Relaxed surfaces of Ti4CuAu3 (P4/nmm)

Miller indices refer to the conventional cell with roughly a = 3.3 Å, c = 24.2 Å. A slab's termination, or an adsorbate's site, needn't be the most stable one. Unless it was free, the lattice is the bulk crystal's, which may come from another functional.

A (001) slab (6 Au, 2 Cu and 8 Ti atoms), relaxed in r2SCAN with the first 10 atoms held:
16
Lattice="3.2712 0 0 0 3.2712 0 0 0 37.1395" pbc="T T F"
Au 0.818 0.818 11.821
Au 2.453 2.453 13.564
Ti 0.818 0.818 14.966
Ti 2.453 2.453 16.635
Au 0.818 0.818 18.092
Cu 2.453 2.453 19.549
Ti 0.818 0.818 20.865
Ti 2.453 2.453 22.488
Cu 0.818 0.818 23.805
Au 2.453 2.453 25.262
Au 2.453 2.453 7.279
Ti 0.818 0.818 8.726
Ti 2.453 2.453 10.419
Ti 0.818 0.818 26.71
Ti 2.453 2.453 28.405
Au 0.818 0.818 29.857
